Relaxed point defects in MgSiO3 (Pbcn)

Each is one defect in a periodic cell, named by the atoms that it adds and removes. Nearby atoms may have rearranged, and its site needn't be the most stable one. Unless it was free, the lattice is the bulk crystal's, which may come from another functional.

One interstitial N atom (Mg16NO48Si16, charge +1), loosely relaxed in r2SCAN:
81
Lattice="0 -8.7259 -5.3179 0 8.7259 -5.3179 9.2639 0 -5.3179" pbc="T T T"
Mg 9.108 0.605 -14.53
O 8.112 -0.895 -13.687
O 8.16 2.152 -13.701
Si 6.5 -0.8 -13.626
O 7.877 -4.601 -12.247
O 5.983 -0.226 -12.158
O 7.863 4.133 -12.229
Mg 4.631 -2.081 -11.956
Mg 9.257 -0.853 -11.952
Mg 9.243 2.289 -11.96
O 3.19 -0.122 -11.652
O 5.741 -3.56 -11.087
O 8.141 0.814 -11.073
Si 7.327 5.166 -11.06
O 8.111 6.549 -11.064
Si 7.356 -3.595 -11.028
O 8.157 -2.218 -11.015
Si 6.527 0.805 -10.984
O 5.742 2.194 -11.016
O 3.452 -2.235 -10.324
O 1.046 -0.86 -10.233
Si 2.667 -0.847 -10.244
O 3.586 3.672 -10.248
O 1.485 1.694 -9.764
O 7.889 -4.224 -9.587
O 7.853 4.594 -9.577
O 5.993 0.245 -9.51
Mg 4.671 -3.523 -9.351
Mg 9.216 6.385 -9.356
Mg 9.237 -2.243 -9.277
Mg 9.246 0.855 -9.33
Mg 4.615 2.093 -9.316
Mg 4.67 5.226 -9.31
O 3.234 0.037 -8.978
O 5.731 -5.21 -8.432
Si 7.345 -5.199 -8.378
O 5.813 -2.187 -8.392
O 8.167 -0.769 -8.395
O 8.008 2.163 -8.444
O 5.682 3.588 -8.424
Si 7.289 3.586 -8.407
Si 6.55 -0.78 -8.344
O 5.719 6.551 -8.347
O 1.218 -1.984 -7.765
Si 1.985 -3.37 -7.744
O 3.457 -6.507 -7.604
O 3.586 -3.473 -7.639
Si 2.705 0.757 -7.58
O 3.498 2.144 -7.639
O 3.537 5.194 -7.567
Si 1.931 5.26 -7.557
O 1.08 0.811 -7.509
O 6.004 -0.25 -6.851
Mg 4.667 -5.178 -6.695
Mg 4.647 -2.032 -6.675
Mg 8.985 2.273 -6.745
Mg 4.604 3.515 -6.667
Mg 9.243 -0.806 -6.644
O 1.416 -4.16 -6.43
O 1.372 4.21 -6.427
O 3.253 -0.18 -6.335
O 5.715 -3.516 -5.779
Si 6.507 0.775 -5.662
O 8.134 0.802 -5.698
O 5.746 2.17 -5.706
N 1.062 -6.109 -5.133
Si 2.064 -4.629 -5.045
O 3.402 -2.244 -4.964
Si 1.905 3.602 -4.968
O 1.064 -0.804 -4.887
Si 2.678 -0.808 -4.913
O 1.097 2.229 -4.941
O 3.518 3.547 -4.915
O 5.991 0.222 -4.181
Mg 4.586 2.076 -3.998
O 1.376 4.637 -3.789
O 1.364 -3.982 -3.743
O 3.201 0.164 -3.688
O 1.174 -2.07 -2.254
Si 2.669 0.83 -2.253
O 1.044 0.913 -2.188

One interstitial N atom (Mg16NO48Si16, charge +3), loosely relaxed in r2SCAN:
81
Lattice="0 -8.7259 -5.3179 0 8.7259 -5.3179 9.2639 0 -5.3179" pbc="T T T"
O 8.173 -0.812 -13.69
Si 6.549 -0.813 -13.576
O 8.521 2.414 -13.589
O 7.919 -4.2 -12.34
O 6.014 -0.014 -12.258
Mg 4.51 -2.026 -11.974
O 3.229 -0.148 -11.573
Si 7.315 -3.346 -11.088
O 8.219 0.947 -11.054
O 5.859 2.348 -11.052
Si 7.157 5.344 -11.052
O 5.703 -3.559 -11.048
O 7.917 -1.882 -10.999
Si 6.602 0.932 -11.047
N 6.489 -5.854 -10.271
O 3.362 -2.276 -10.345
O 1.04 -0.917 -10.171
Si 2.662 -0.859 -10.176
O 3.546 3.49 -10.141
O 7.866 4.792 -9.665
O 8.026 -3.917 -9.643
O 6.01 0.328 -9.59
Mg 4.519 -3.441 -9.384
Mg 9.148 -2.156 -9.321
Mg 0.088 0.814 -9.253
Mg 9.256 0.921 -9.274
Mg 4.779 2.118 -9.276
Mg 4.556 5.241 -9.304
Mg 0.034 -2.336 -9.124
O 6.16 -5.57 -8.977
O 3.273 -0.056 -8.888
Si 7.76 -4.955 -8.428
O 5.709 -2.161 -8.448
Si 6.495 -0.76 -8.448
O 8.115 -0.731 -8.362
O 8.239 2.406 -8.351
O 5.78 3.642 -8.387
Si 7.399 3.764 -8.392
O 5.738 6.539 -8.234
O 3.534 -6.586 -7.673
O 3.548 -3.643 -7.595
O 3.614 2.119 -7.593
Si 1.837 5.109 -7.605
O 3.454 5.212 -7.575
Si 1.916 -3.622 -7.532
O 1.175 -2.209 -7.467
Si 2.797 0.741 -7.529
O 1.183 0.753 -7.507
O 7.75 -4.146 -7.041
O 5.952 -0.207 -6.947
Mg 4.505 3.698 -6.774
Mg 4.47 -2.05 -6.729
Mg 0.038 -6.461 -6.634
Mg 4.491 -5.225 -6.56
Mg 0.015 -0.772 -6.613
Mg 0.255 2.227 -6.575
O 1.408 -4.659 -6.366
O 1.334 4.132 -6.355
O 3.307 -0.093 -6.193
O 5.571 -3.483 -5.759
O 7.66 -1.79 -5.704
Si 6.952 -0.23 -5.67
O 8.237 0.717 -5.722
O 5.637 2.188 -5.517
O 1.221 -6.686 -4.974
O 3.337 -2.288 -5.004
Si 1.932 -5.262 -4.892
Si 2.639 -0.868 -4.871
O 1.036 -0.774 -4.851
O 1.355 2.12 -4.863
Si 1.94 3.607 -4.894
O 3.571 3.586 -4.91
O 6.051 -0.015 -4.328
Mg 4.092 1.729 -4.229
O 1.345 -4.347 -3.67
O 1.356 4.57 -3.701
O 3.237 -0.003 -3.587
O 1.01 -2.256 -2.309
O 1.106 0.81 -2.219
Si 2.716 0.767 -2.188
Mg 0.158 -0.784 -1.385

One interstitial N atom (Mg16NO48Si16, charge -2, atomic moments summing to 0.7 μB), loosely relaxed in r2SCAN:
81
Lattice="0 -8.7259 -5.3179 0 8.7259 -5.3179 9.2639 0 -5.3179" pbc="T T T"
O 8.151 -0.894 -13.705
O 8.155 2.076 -13.692
Si 6.541 -0.806 -13.626
O 7.814 -3.885 -12.695
O 7.811 3.827 -12.169
O 6.039 -0.3 -12.115
Mg 4.653 -2.123 -11.974
Mg 9.137 2.276 -11.973
Mg 9.259 -0.89 -11.933
Mg 9.162 -6.374 -11.715
O 3.224 -0.184 -11.688
Si 7.381 5.02 -11.179
Si 7.412 -3.615 -11.086
O 5.752 -3.545 -11.088
O 8.178 6.414 -11.121
Si 6.536 0.766 -10.955
O 8.145 0.805 -10.977
O 5.704 2.112 -11.039
O 8.139 -2.17 -10.932
N 7.89 -5.148 -10.449
O 3.482 -2.24 -10.311
Si 2.688 -0.858 -10.258
O 3.595 3.557 -10.267
O 1.072 -0.904 -10.19
O 7.922 4.408 -9.752
O 6.012 0.288 -9.441
Mg 4.646 5.187 -9.368
Mg 4.711 -3.561 -9.34
Mg 0.028 0.773 -9.281
Mg 4.639 2.082 -9.328
Mg 9.166 6.284 -9.269
Mg 9.2 -2.216 -9.248
Mg 9.223 0.936 -9.214
O 3.221 0.097 -9.027
O 7.917 -3.594 -8.867
Si 7.463 -5.172 -8.647
O 5.777 -5.216 -8.524
O 5.646 -2.095 -8.394
O 5.733 3.552 -8.45
Si 7.356 3.69 -8.412
O 5.677 6.594 -8.418
Si 6.536 -0.789 -8.294
O 8.15 -0.716 -8.345
O 8.141 2.32 -8.136
O 3.47 2.171 -7.669
O 3.513 -6.555 -7.632
Si 1.933 -3.609 -7.61
O 3.55 -3.59 -7.586
O 1.166 -2.212 -7.582
Si 2.692 0.776 -7.607
O 3.563 5.149 -7.589
Si 1.943 5.162 -7.65
O 1.081 0.776 -7.519
O 6.027 -0.323 -6.776
Mg 4.732 -5.216 -6.736
Mg 4.618 -2.094 -6.67
Mg 4.647 3.519 -6.679
O 1.407 -4.634 -6.424
O 3.248 -0.165 -6.373
O 1.395 4.212 -6.424
O 5.751 -3.557 -5.823
O 5.676 2.07 -5.781
O 8.167 0.709 -5.69
Si 6.552 0.752 -5.64
Si 1.978 -5.207 -4.96
O 3.468 -2.2 -4.987
O 1.088 2.203 -4.969
Si 1.903 3.573 -4.984
O 1.293 -6.647 -4.902
O 1.083 -0.795 -4.879
Si 2.692 -0.803 -4.938
O 3.519 3.514 -4.937
O 6.027 0.272 -4.131
Mg 4.65 2.071 -4.012
O 1.45 -4.21 -3.77
O 1.385 4.557 -3.763
O 3.229 0.157 -3.714
O 1.224 -2.139 -2.333
Si 2.695 0.802 -2.267
O 1.083 0.844 -2.195
Mg 0.009 -0.87 -1.313

One interstitial N atom (Mg16NO48Si16, atomic moments summing to 0.8 μB), loosely relaxed in r2SCAN:
81
Lattice="0 -8.7259 -5.3179 0 8.7259 -5.3179 9.2639 0 -5.3179" pbc="T T T"
O 8.22 -0.795 -13.761
Si 6.602 -0.765 -13.742
O 8.143 2.174 -13.664
O 6.024 -0.087 -12.362
O 7.927 -4.592 -12.206
O 7.912 4.148 -12.188
Mg 9.25 2.286 -11.962
Mg 4.719 -1.994 -11.936
O 3.272 -0.186 -11.757
O 5.782 -3.528 -11.056
O 8.178 0.787 -11.064
Si 7.394 -3.565 -10.986
O 8.216 -2.208 -11.037
Si 6.553 0.713 -11.036
Si 7.39 5.202 -11.031
O 8.186 6.576 -11.04
O 5.796 2.119 -10.893
Si 2.763 -0.748 -10.271
O 3.541 -2.139 -10.238
O 1.141 -0.762 -10.233
O 3.579 3.586 -10.21
O 5.997 -0.278 -9.845
O 7.926 -4.188 -9.548
O 7.947 4.654 -9.536
Mg 4.692 -3.495 -9.288
Mg 0.013 0.861 -9.327
Mg 4.629 5.289 -9.308
Mg 4.721 2.173 -9.214
O 3.287 0.282 -9.089
N 7.856 2.122 -8.469
O 5.76 -5.199 -8.39
Si 6.604 -0.816 -8.395
O 8.234 -0.805 -8.428
O 5.676 3.781 -8.38
Si 7.267 3.767 -8.358
O 5.844 6.56 -8.36
Si 7.371 -5.162 -8.34
O 5.933 -2.291 -8.301
O 6.749 1.385 -8.283
O 3.54 -6.513 -7.598
Si 1.983 -3.529 -7.613
O 3.595 -3.518 -7.552
O 1.202 -2.139 -7.626
O 1.11 0.86 -7.574
Si 2.726 0.872 -7.635
O 3.483 2.276 -7.616
Si 1.963 5.224 -7.602
O 3.572 5.278 -7.533
O 6.004 -0.367 -6.852
Mg 4.747 -2.076 -6.658
Mg 0.039 -0.823 -6.678
Mg 0.059 -6.392 -6.604
Mg 4.696 -5.223 -6.613
Mg 4.623 3.597 -6.629
O 1.43 -4.532 -6.418
O 3.264 -0.102 -6.43
O 1.427 4.217 -6.413
Si 6.54 0.783 -5.78
O 8.169 0.864 -5.815
O 5.743 2.17 -5.754
O 5.778 -3.557 -5.715
O 3.557 -2.115 -4.991
Si 2.76 -0.738 -4.993
Si 1.94 3.604 -4.956
O 1.158 -6.491 -4.929
Si 1.968 -5.115 -4.946
O 1.144 -0.794 -4.925
O 1.102 2.241 -4.938
O 3.555 3.559 -4.889
O 6.051 0.207 -4.3
Mg 0.062 -2.27 -4.002
Mg 0.076 0.78 -4.031
Mg 4.668 2.073 -4.006
Mg 0.074 6.477 -4.019
O 1.442 -4.092 -3.76
O 3.265 0.262 -3.779
O 1.423 4.6 -3.749
O 1.173 -2.121 -2.297
Si 2.748 0.835 -2.302
O 1.124 0.896 -2.255
Mg 0.031 -0.793 -1.354

One interstitial N atom (Mg16NO48Si16, charge +2, atomic moments summing to 0.8 μB), loosely relaxed in r2SCAN:
81
Lattice="0 -8.7259 -5.3179 0 8.7259 -5.3179 9.2639 0 -5.3179" pbc="T T T"
Mg 9.261 -2.329 -14.46
O 8.154 -0.81 -13.654
O 8.234 2.359 -13.552
Si 6.534 -0.785 -13.533
O 7.885 -4.14 -12.381
O 5.992 0.016 -12.222
Mg 4.495 -2.083 -11.937
O 3.178 -0.311 -11.716
O 5.662 -3.553 -11.078
Si 7.273 -3.384 -11.06
Si 7.174 5.318 -11.058
Si 6.6 0.932 -10.995
O 8.21 0.885 -11.031
O 5.898 2.361 -10.964
N 7.162 -6.235 -10.883
O 7.953 -1.951 -10.921
O 3.419 -2.283 -10.241
O 1.034 -0.943 -10.191
Si 2.659 -0.887 -10.224
O 3.534 3.521 -10.186
O 7.855 -4.091 -9.653
O 7.872 4.768 -9.666
O 6.015 0.317 -9.545
Mg 4.62 -3.566 -9.305
Mg 9.178 -2.252 -9.293
Mg 9.244 0.896 -9.274
Mg 4.726 2.134 -9.293
Mg 4.562 5.25 -9.297
Mg 0.016 0.884 -9.213
O 3.215 0.102 -9.045
O 5.762 -5.209 -8.437
Si 7.378 -5.021 -8.36
O 5.704 -2.144 -8.404
Si 6.507 -0.768 -8.411
O 5.759 3.652 -8.395
Si 7.377 3.764 -8.397
O 8.13 -0.761 -8.338
O 8.206 2.396 -8.326
O 5.713 6.58 -8.227
Si 1.9 -3.627 -7.58
O 3.514 -3.61 -7.562
Si 2.752 0.765 -7.603
O 3.604 2.121 -7.598
Si 1.841 5.089 -7.624
O 3.455 5.187 -7.572
O 3.539 -6.595 -7.512
O 1.123 -2.232 -7.5
O 1.135 0.814 -7.531
O 7.823 -4.125 -7.028
O 5.973 -0.2 -6.902
Mg 0.066 -6.421 -6.656
Mg 4.44 -2.052 -6.725
Mg 4.507 3.668 -6.743
Mg 4.625 -5.18 -6.627
Mg 0.015 -0.796 -6.581
Mg 0.124 2.274 -6.603
O 1.369 -4.672 -6.42
O 3.241 -0.23 -6.384
O 1.384 4.069 -6.405
O 5.989 2.33 -5.751
O 5.587 -3.465 -5.746
O 8.246 0.658 -5.711
O 7.669 -1.804 -5.641
Si 6.945 -0.289 -5.62
O 1.151 -6.627 -4.947
Si 1.921 -5.227 -4.938
O 3.412 -2.2 -4.932
Si 2.68 -0.79 -4.915
O 1.212 2.127 -4.893
Si 1.955 3.528 -4.923
O 3.586 3.46 -4.907
O 1.067 -0.794 -4.829
O 6.075 0.068 -4.282
Mg 4.601 1.997 -3.875
O 1.342 -4.244 -3.754
O 1.392 4.55 -3.754
O 3.283 0.202 -3.726
O 1.015 -2.277 -2.268
Si 2.729 0.764 -2.252
O 1.112 0.817 -2.238
Mg 0.193 -0.786 -1.399

One interstitial Cu atom (CuMg16O48Si16, charge +3), loosely relaxed in r2SCAN:
81
Lattice="0 -8.7259 -5.3179 0 8.7259 -5.3179 9.2639 0 -5.3179" pbc="T T T"
Mg 9.189 0.857 -14.662
O 8.22 -0.833 -13.708
O 7.866 2.214 -13.671
Si 6.624 -0.933 -13.61
O 6.127 -0.047 -12.275
O 7.85 -4.543 -12.196
O 7.921 4.278 -12.215
Mg 9.195 2.369 -12.109
Mg 9.254 -6.393 -11.973
Mg 9.26 -0.797 -11.97
O 3.282 -0.324 -11.791
O 5.802 2.216 -11.186
O 8.005 -2.074 -11.052
O 5.688 -3.594 -11.045
Si 7.303 -3.505 -11.039
Si 6.642 0.866 -10.978
O 8.26 0.943 -11.023
Si 7.326 5.252 -11.004
O 8.059 6.664 -10.99
O 1.067 -0.794 -10.253
Si 2.679 -0.823 -10.29
O 3.42 -2.243 -10.235
O 3.522 3.501 -10.228
O 7.894 -4.048 -9.559
O 7.877 4.656 -9.552
O 6.043 0.327 -9.536
Mg 4.672 -3.494 -9.272
Mg 9.157 -2.258 -9.312
Mg 4.629 2.04 -9.341
Mg 4.622 5.177 -9.302
O 3.223 0.224 -9.137
O 5.768 -2.109 -8.378
O 8.151 -0.735 -8.379
O 8.286 2.291 -8.436
O 5.773 3.473 -8.422
Si 7.39 3.613 -8.375
O 5.72 -5.027 -8.334
Si 7.329 -4.973 -8.344
Si 6.536 -0.716 -8.335
O 5.787 6.452 -8.206
Mg 5.674 -7.036 -8.149
O 3.696 -6.689 -7.682
Si 2.673 0.801 -7.674
Si 1.862 5.131 -7.665
Si 1.906 -3.523 -7.584
O 3.519 -3.532 -7.569
O 1.147 -2.133 -7.556
O 1.054 0.907 -7.59
O 3.516 2.153 -7.58
O 3.476 5.123 -7.566
O 5.924 -0.144 -6.888
Mg 4.628 -2.04 -6.679
Mg 9.257 -0.836 -6.667
Mg 4.677 3.54 -6.71
Mg 4.573 -5.059 -6.624
Mg 4.528 6.551 -6.621
O 1.397 -4.61 -6.459
O 3.155 -0.248 -6.476
O 1.272 4.101 -6.445
O 5.71 -3.498 -5.733
O 7.997 0.997 -5.728
Si 6.41 0.747 -5.607
O 5.381 2.026 -5.39
O 1.089 -6.564 -4.958
Si 1.9 -5.195 -4.972
O 3.456 -2.236 -4.963
Si 2.632 -0.892 -5.042
O 3.505 3.7 -5.002
Si 1.864 3.751 -4.971
O 1.036 -0.822 -4.892
O 1.583 2.153 -4.766
Cu 3.533 1.889 -4.71
O 6.031 0.043 -4.165
Mg 0.044 0.823 -3.951
Mg 0.014 6.464 -3.993
O 3.227 0.184 -3.871
O 1.347 -4.214 -3.777
O 1.33 4.677 -3.775
O 1.082 -2.21 -2.314
Si 2.752 0.729 -2.296
O 1.149 0.823 -2.223

One interstitial Cu atom (CuMg16O48Si16, charge -1), loosely relaxed in r2SCAN:
81
Lattice="0 -8.7259 -5.3179 0 8.7259 -5.3179 9.2639 0 -5.3179" pbc="T T T"
Si 6.554 -0.805 -13.653
O 8.17 -0.836 -13.687
O 8.218 2.252 -13.689
O 7.897 -4.15 -12.59
O 6.034 -0.356 -12.13
Mg 4.723 -2.158 -12.002
Mg 9.205 -0.989 -11.891
Mg 9.249 2.203 -11.911
O 3.243 -0.126 -11.732
O 7.693 3.502 -11.691
Si 7.446 5.161 -11.297
Si 7.448 -3.741 -11.063
O 5.787 -3.626 -11.094
O 8.135 0.737 -11.067
O 5.577 2.026 -11.127
O 8.186 6.602 -11.087
Si 6.513 0.753 -10.993
O 8.108 -2.28 -10.789
O 3.502 -2.203 -10.373
Si 2.726 -0.81 -10.316
O 3.537 3.536 -10.27
O 1.109 -0.813 -10.219
Cu 8.475 -5.35 -9.965
O 7.905 4.756 -9.678
O 6.046 0.337 -9.452
Mg 4.693 -3.518 -9.368
Mg 4.641 2.051 -9.351
Mg 4.713 5.192 -9.425
Mg 0.039 0.751 -9.29
Mg 9.256 0.826 -9.34
Mg 9.174 6.378 -9.343
Mg 9.109 -2.343 -9.086
O 3.249 0.163 -9.09
O 5.628 -2.031 -8.453
O 5.769 3.547 -8.548
Si 7.395 3.713 -8.547
O 5.724 6.579 -8.455
O 5.757 -5.181 -8.386
O 8.163 -0.706 -8.359
O 8.202 2.321 -8.443
Si 6.545 -0.747 -8.312
Si 7.344 -5.091 -8.021
O 7.836 -3.506 -7.858
O 3.475 -6.529 -7.731
Si 1.935 -3.571 -7.704
Si 1.981 5.18 -7.651
O 3.546 -3.546 -7.64
O 1.121 -2.205 -7.645
O 1.11 0.808 -7.573
Si 2.724 0.771 -7.63
O 3.528 2.151 -7.648
O 3.595 5.138 -7.63
O 6.044 -0.254 -6.8
Mg 4.623 -5.202 -6.701
Mg 4.624 -2.071 -6.708
Mg 4.696 3.519 -6.731
O 1.436 -4.616 -6.524
O 1.415 4.15 -6.487
O 3.235 -0.231 -6.428
O 5.778 -3.504 -5.9
O 5.765 2.158 -5.757
Si 6.586 0.803 -5.667
O 8.204 0.859 -5.745
Si 1.935 -5.098 -5.016
O 3.465 -2.248 -5.023
Si 2.684 -0.856 -4.975
O 1.197 2.149 -4.984
O 3.574 3.548 -4.973
Si 1.959 3.553 -5.026
O 1.049 -6.451 -4.949
O 1.073 -0.85 -4.886
O 6.085 0.31 -4.146
Mg 4.694 2.126 -4.033
O 1.41 -4.101 -3.812
O 3.26 0.11 -3.77
O 1.416 4.561 -3.842
Si 2.731 0.789 -2.355
O 1.255 -2.129 -2.278
O 1.111 0.821 -2.285
Mg 0.061 2.308 -1.49
Mg 0.05 -0.807 -1.339

One interstitial Cu atom (CuMg16O48Si16, charge -3), loosely relaxed in r2SCAN:
81
Lattice="0 -8.7259 -5.3179 0 8.7259 -5.3179 9.2639 0 -5.3179" pbc="T T T"
Si 6.516 -0.685 -13.781
O 8.135 -0.808 -13.741
O 8.149 2.238 -13.638
O 6.023 -0.096 -12.278
O 7.837 4.16 -12.101
Mg 9.222 -6.455 -11.96
O 7.835 -4.725 -12.012
Mg 4.631 -1.991 -11.967
Mg 9.238 -0.832 -12.002
O 3.243 -0.104 -11.661
O 5.723 -3.479 -11.055
O 8.182 0.788 -11.053
O 8.134 6.591 -11.08
Si 7.332 -3.59 -10.958
O 8.146 -2.217 -11.023
Si 6.553 0.792 -11.012
O 5.768 2.178 -10.959
Si 7.327 5.227 -10.925
O 3.538 3.543 -10.259
O 3.588 -2.045 -10.231
O 1.13 -0.808 -10.193
Si 2.749 -0.686 -10.155
O 6.027 0.073 -9.619
O 7.85 -4.073 -9.431
O 7.79 4.839 -9.407
Mg 4.573 -3.508 -9.323
Mg 9.258 0.688 -9.304
Mg 0.002 0.84 -9.308
Mg 4.607 2.074 -9.269
Mg 4.69 5.218 -9.294
O 3.233 0.325 -8.977
O 5.726 -5.184 -8.357
O 5.804 -2.243 -8.362
O 8.179 -0.848 -8.409
O 5.726 3.632 -8.417
O 5.674 6.682 -8.386
Si 7.334 -5.121 -8.261
Si 6.551 -0.836 -8.341
Si 7.336 3.267 -8.201
O 3.499 -6.55 -7.657
Si 1.935 -3.495 -7.686
Si 1.934 5.132 -7.658
O 3.555 -3.502 -7.552
O 1.036 0.77 -7.648
O 7.151 1.682 -7.565
O 3.566 2.274 -7.647
O 3.543 5.244 -7.562
O 1.135 -2.127 -7.527
Si 2.64 0.99 -7.305
O 5.994 -0.326 -6.853
Mg 0.042 2.273 -6.658
Mg 4.631 -5.175 -6.65
Mg 4.631 -2.014 -6.649
Mg 4.636 3.603 -6.65
O 1.433 3.99 -6.609
O 1.427 -4.564 -6.512
O 3.272 -0.332 -6.452
Si 6.631 0.994 -6
O 5.708 -3.501 -5.748
O 8.233 0.767 -5.651
O 2.124 1.673 -5.739
O 5.709 2.279 -5.651
Si 1.939 3.25 -5.107
O 1.115 -6.487 -4.98
Si 1.93 -5.12 -5.036
Si 2.713 -0.834 -4.961
O 3.457 -2.243 -4.936
O 1.085 -0.844 -4.885
O 3.541 3.632 -4.883
O 6.035 0.323 -4.326
Mg 0.002 -2.339 -3.991
Mg 4.664 2.071 -4.03
Cu 0.015 3.135 -3.985
Mg 0.001 6.423 -3.987
O 1.414 -4.071 -3.866
O 1.46 4.847 -3.881
O 3.24 0.074 -3.683
O 1.118 -2.222 -2.272
Si 2.713 0.789 -2.289
O 1.084 0.785 -2.246
Mg 0.027 -0.838 -1.293

One interstitial Cu atom (CuMg16O48Si16, charge -2, atomic moments summing to 0.5 μB), loosely relaxed in r2SCAN:
81
Lattice="0 -8.7259 -5.3179 0 8.7259 -5.3179 9.2639 0 -5.3179" pbc="T T T"
O 8.268 2.275 -13.829
O 8.163 -0.825 -13.655
Si 6.548 -0.785 -13.632
O 7.831 -3.77 -12.797
O 6.033 -0.333 -12.109
Mg 9.221 2.23 -11.971
Mg 9.224 -0.955 -11.884
O 7.683 3.5 -11.855
O 3.25 -0.192 -11.724
Si 7.455 5.141 -11.349
O 5.753 -3.573 -11.16
Si 7.424 -3.646 -11.188
O 5.589 2.046 -11.106
Si 6.52 0.774 -10.978
O 8.138 0.772 -11.049
O 8.152 6.589 -11
O 8.09 -2.215 -10.782
O 3.48 -2.249 -10.365
Si 2.714 -0.852 -10.287
Cu 8.183 -5.35 -10.171
O 1.105 -0.869 -10.196
O 3.592 3.583 -10.248
O 7.984 4.588 -9.808
Mg 4.708 -3.522 -9.376
O 6.058 0.372 -9.429
Mg 4.712 5.2 -9.425
Mg 0.082 0.765 -9.314
Mg 9.247 0.867 -9.304
Mg 4.67 2.091 -9.34
Mg 9.095 6.304 -9.246
Mg 9.066 -2.335 -9.086
O 3.259 0.093 -9.053
O 5.593 -1.997 -8.467
O 5.808 3.566 -8.514
Si 7.437 3.764 -8.534
O 5.67 6.632 -8.465
O 5.731 -5.143 -8.399
Si 6.535 -0.736 -8.298
O 8.153 -0.68 -8.34
O 8.246 2.388 -8.315
Si 7.376 -4.992 -8.189
O 7.794 -3.38 -7.809
O 3.497 -6.56 -7.693
Si 1.946 -3.591 -7.661
O 3.542 2.139 -7.663
Si 1.958 5.137 -7.671
O 3.557 -3.548 -7.629
O 1.133 -2.222 -7.599
O 1.115 0.798 -7.558
Si 2.73 0.76 -7.629
O 3.573 5.126 -7.644
O 6.029 -0.265 -6.78
Mg 0.111 -6.497 -6.689
Mg 4.661 -5.185 -6.696
Mg 4.628 -2.079 -6.7
Mg 4.703 3.521 -6.723
Mg 4.649 6.6 -6.707
O 1.474 -4.645 -6.483
O 1.406 4.147 -6.469
O 3.238 -0.21 -6.4
O 5.785 -3.508 -5.883
O 8.215 0.741 -5.725
O 5.772 2.143 -5.749
Si 6.601 0.786 -5.648
O 1.339 -6.657 -4.968
Si 1.978 -5.19 -4.995
O 3.454 -2.245 -5.023
Si 2.68 -0.85 -4.961
O 1.168 2.153 -4.989
Si 1.944 3.549 -5.009
O 3.562 3.523 -4.974
O 1.071 -0.833 -4.871
O 6.083 0.334 -4.121
Mg 4.707 2.13 -4.01
O 1.392 -4.213 -3.795
O 1.426 4.541 -3.802
O 3.27 0.097 -3.749
O 1.224 -2.174 -2.307
O 1.124 0.778 -2.277
Si 2.741 0.763 -2.327
Mg 0.032 -0.872 -1.303

One interstitial Cu atom (CuMg16O48Si16, atomic moments summing to 0.6 μB), loosely relaxed in r2SCAN:
81
Lattice="0 -8.7259 -5.3179 0 8.7259 -5.3179 9.2639 0 -5.3179" pbc="T T T"
O 8.2 2.272 -13.754
O 8.172 -0.825 -13.687
Si 6.56 -0.829 -13.597
O 7.905 -3.945 -12.533
O 7.88 4.121 -12.178
O 6.029 -0.23 -12.142
Mg 4.604 -2.098 -11.959
O 3.252 -0.271 -11.727
O 5.725 -3.53 -11.051
Si 7.369 -3.472 -11.007
Si 6.558 0.807 -10.976
O 8.17 0.881 -11.042
O 5.757 2.179 -11.022
Si 7.333 5.168 -11.044
O 8.099 6.564 -11.019
O 8.057 -2.016 -10.922
Cu 7.427 -5.809 -10.793
O 3.446 -2.252 -10.272
Si 2.691 -0.852 -10.258
O 1.074 -0.86 -10.203
O 3.588 3.557 -10.216
O 7.917 4.516 -9.666
O 6.04 0.272 -9.477
O 7.863 -3.82 -9.337
Mg 4.629 -3.552 -9.325
Mg 9.219 -2.22 -9.28
Mg 0.03 0.813 -9.3
Mg 9.243 0.88 -9.284
Mg 4.688 2.094 -9.299
Mg 4.634 5.204 -9.324
Mg 9.221 6.378 -9.259
O 3.237 0.131 -9.058
O 5.749 -5.201 -8.431
Si 7.374 -5.073 -8.361
O 5.721 -2.177 -8.407
O 5.782 3.552 -8.377
Si 6.541 -0.821 -8.344
O 8.155 -0.76 -8.349
Si 7.403 3.701 -8.344
O 5.736 6.543 -8.342
O 8.232 2.331 -8.207
O 3.504 2.171 -7.65
O 3.496 -6.584 -7.585
Si 1.926 -3.588 -7.599
O 3.543 -3.584 -7.564
O 1.156 -2.194 -7.564
O 1.092 0.828 -7.55
Si 2.709 0.786 -7.626
Si 1.919 5.123 -7.632
O 3.536 5.154 -7.572
O 5.983 -0.351 -6.834
Mg 0.236 -6.482 -6.675
Mg 4.647 -5.206 -6.661
Mg 4.605 -2.091 -6.68
Mg 4.615 3.53 -6.673
Mg 0.01 -0.824 -6.626
Mg 0.003 2.336 -6.65
O 1.417 -4.637 -6.419
O 3.238 -0.192 -6.41
O 1.394 4.142 -6.413
O 5.718 -3.535 -5.771
Si 6.511 0.625 -5.653
O 8.134 0.756 -5.715
O 5.666 2.016 -5.734
O 1.284 -6.657 -4.96
O 3.469 -2.201 -4.974
Si 2.703 -0.803 -4.96
Si 1.975 -5.213 -4.944
O 1.092 -0.792 -4.878
O 1.143 2.177 -4.931
O 3.546 3.517 -4.901
Si 1.927 3.561 -4.947
O 6.018 0.184 -4.149
Mg 4.605 2.039 -3.967
O 3.28 0.176 -3.758
O 1.394 4.564 -3.751
O 1.401 -4.255 -3.747
O 1.134 -2.215 -2.314
O 1.125 0.738 -2.253
Si 2.742 0.735 -2.29
Mg 0.017 -0.881 -1.323
